Relaxed crystal structures

Cs2YF5 (P4/mmm), relaxed in r2SCAN:
{"group": "P4/mmm", "cell": {"a": 6.804, "c": 4.363}, "sites": [["Cs", "2e", 0, 0.5, 0.5], ["Y", "1a", 0, 0, 0], ["F", "1b", 0, 0, 0.5], ["F", "4j", 0.2228, 0.2228, 0]]}

Na3YF6 (R3), relaxed in r2SCAN:
{"group": "R3", "cell": {"a": 5.744, "c": 15.099}, "sites": [["Y", "3a", 0, 0, 0.008], ["Na", "3a", 0, 0, 0.5112], ["Na", "3a", 0, 0, 0.3011], ["Na", "3a", 0, 0, 0.7982], ["F", "9b", 0.0384, 0.3531, 0.0732], ["F", "9b", 0.6229, 0.9508, 0.5788]]}

Li3YF6 (R3), relaxed in r2SCAN:
{"group": "R3", "cell": {"a": 5.195, "c": 13.801}, "sites": [["Y", "3a", 0, 0, 0.006], ["Li", "3a", 0, 0, 0.4976], ["Li", "3a", 0, 0, 0.2875], ["Li", "3a", 0, 0, 0.7935], ["F", "9b", 0.018, 0.395, 0.0617], ["F", "9b", 0.6317, 0.982, 0.5605]]}

Li3ScF6 (R3), no spin, relaxed in r2SCAN:
{"group": "R3", "cell": {"a": 5.068, "c": 13.813}, "sites": [["Sc", "3a", 0, 0, 0.006], ["Li", "3a", 0, 0, 0.5096], ["Li", "3a", 0, 0, 0.3003], ["Li", "3a", 0, 0, 0.8003], ["F", "9b", 0.0228, 0.3576, 0.0745], ["F", "9b", 0.6382, 0.9735, 0.5765]]}

Li3ScF6 (R-3), no spin, relaxed in r2SCAN:
{"group": "R-3", "cell": {"a": 5.007, "c": 14.465}, "sites": [["Li", "3a", 0, 0, 0], ["Li", "6c", 0, 0, 0.3004], ["Sc", "3b", 0, 0, 0.5], ["F", "18f", 0.0097, 0.3159, 0.5892]]}

LiYF4 (P4/nbm), relaxed in r2SCAN:
{"group": "P4/nbm", "origin": 2, "cell": {"a": 5.293, "c": 5.021}, "sites": [["Li", "2c", 0.75, 0.25, 0], ["Y", "2b", 0.25, 0.25, 0.5], ["F", "8m", 0.0655, 0.9345, 0.2615]]}

YF3 (Cmcm), relaxed in r2SCAN:
{"group": "Cmcm", "cell": {"a": 3.99, "b": 6.687, "c": 6.935}, "sites": [["Y", "4c", 0, 0.1524, 0.25], ["F", "4c", 0, 0.4921, 0.25], ["F", "8f", 0, 0.1682, 0.5768]]}

Na3YF6 (R3), relaxed in LDA:
{"group": "R3", "cell": {"a": 5.637, "c": 14.722}, "sites": [["Y", "3a", 0, 0, 0.008], ["Na", "3a", 0, 0, 0.5106], ["Na", "3a", 0, 0, 0.2993], ["Na", "3a", 0, 0, 0.7968], ["F", "9b", 0.0394, 0.3572, 0.0724], ["F", "9b", 0.6227, 0.9513, 0.5771]]}

Li3YF6 (Pmn21), relaxed in r2SCAN:
{"group": "Pmn2_1", "cell": {"a": 6.337, "b": 6.524, "c": 5.248}, "sites": [["Li", "2a", 0, 0.2213, 0], ["Li", "4b", 0.2476, 0.6336, 0.037], ["Y", "2a", 0, 0.8911, 0.5772], ["F", "2a", 0, 0.2544, 0.6341], ["F", "2a", 0, 0.7099, 0.2127], ["F", "4b", 0.2049, 0.9928, 0.9095], ["F", "4b", 0.2427, 0.6415, 0.6629]]}

Li2YF5 (Pmmn), relaxed in LDA:
{"group": "Pmmn", "origin": 2, "cell": {"a": 3.736, "b": 7.415, "c": 6.498}, "sites": [["Li", "4e", 0.25, 0.0354, 0.1465], ["Y", "2a", 0.25, 0.25, 0.5969], ["F", "2a", 0.25, 0.25, 0.269], ["F", "4e", 0.25, 0.0637, 0.8637], ["F", "4e", 0.25, 0.5842, 0.411]]}

Na3YF6 (Pmn21), no spin, relaxed in r2SCAN:
{"group": "Pmn2_1", "cell": {"a": 6.684, "b": 6.925, "c": 5.808}, "sites": [["Na", "2a", 0, 0.1612, 0], ["Na", "4b", 0.2435, 0.6453, 0.9726], ["Y", "2a", 0, 0.8988, 0.5199], ["F", "2a", 0, 0.215, 0.6099], ["F", "2a", 0, 0.7507, 0.1862], ["F", "4b", 0.2346, 0.9658, 0.8255], ["F", "4b", 0.2201, 0.6565, 0.5847]]}

Na3YF6 (Pna21), relaxed in r2SCAN:
{"group": "Pna2_1", "cell": {"a": 13.499, "b": 6.473, "c": 5.759}, "sites": [["Na", "4a", 0.053, 0.1301, 0], ["Na", "4a", 0.0586, 0.6209, 0.0008], ["Na", "4a", 0.1834, 0.8765, 0.4651], ["Y", "4a", 0.1993, 0.3761, 0.4607], ["F", "4a", 0.0684, 0.1504, 0.4143], ["F", "4a", 0.0699, 0.6042, 0.423], ["F", "4a", 0.1344, 0.3714, 0.8062], ["F", "4a", 0.1412, 0.8795, 0.8525], ["F", "4a", 0.2223, 0.6171, 0.1617], ["F", "4a", 0.2242, 0.1342, 0.1648]]}

Na3YF6 (P21), relaxed in r2SCAN:
{"group": "P2_1", "cell": {"a": 6.944, "b": 5.761, "c": 6.473, "beta": 103.63}, "sites": [["Na", "2a", 0.1065, 0, 0.8967], ["Na", "2a", 0.1169, 0.0031, 0.4085], ["Na", "2a", 0.3668, 0.466, 0.2163], ["Y", "2a", 0.3987, 0.4616, 0.7256], ["F", "2a", 0.1366, 0.4169, 0.8849], ["F", "2a", 0.14, 0.4224, 0.4317], ["F", "2a", 0.2689, 0.807, 0.6949], ["F", "2a", 0.2825, 0.8532, 0.1931], ["F", "2a", 0.447, 0.1642, 0.4948], ["F", "2a", 0.4457, 0.1638, 0.9774]]}

Na3YF6 (P-1), relaxed in r2SCAN:
{"group": "P-1", "cell": {"a": 5.612, "b": 6.394, "c": 7.978, "alpha": 68.5, "beta": 84.33, "gamma": 73.84}, "sites": [["Na", "1a", 0, 0, 0], ["Na", "1c", 0, 0.5, 0], ["Na", "2i", 0.026, 0.2259, 0.5169], ["Na", "2i", 0.4869, 0.0201, 0.2277], ["Y", "2i", 0.4947, 0.5018, 0.2534], ["F", "2i", 0.2071, 0.3307, 0.2542], ["F", "2i", 0.2136, 0.8202, 0.2459], ["F", "2i", 0.2881, 0.8592, 0.5962], ["F", "2i", 0.2913, 0.2385, 0.9096], ["F", "2i", 0.3044, 0.4204, 0.5479], ["F", "2i", 0.3113, 0.6803, 0.9513]]}

Na3YF6 (Pc), relaxed in r2SCAN:
{"group": "Pc", "cell": {"a": 5.733, "b": 5.881, "c": 9.964, "beta": 124.64}, "sites": [["Na", "2a", 0, 0.2038, 0], ["Na", "2a", 0.2248, 0.2202, 0.7271], ["Na", "2a", 0.4924, 0.2714, 0.4992], ["Y", "2a", 0.7168, 0.2925, 0.2232], ["F", "2a", 0.0978, 0.141, 0.2637], ["F", "2a", 0.329, 0.4898, 0.1221], ["F", "2a", 0.4233, 0.0089, 0.1217], ["F", "2a", 0.6101, 0.3485, 0.9748], ["F", "2a", 0.8224, 0.164, 0.4558], ["F", "2a", 0.8994, 0.3682, 0.7677]]}
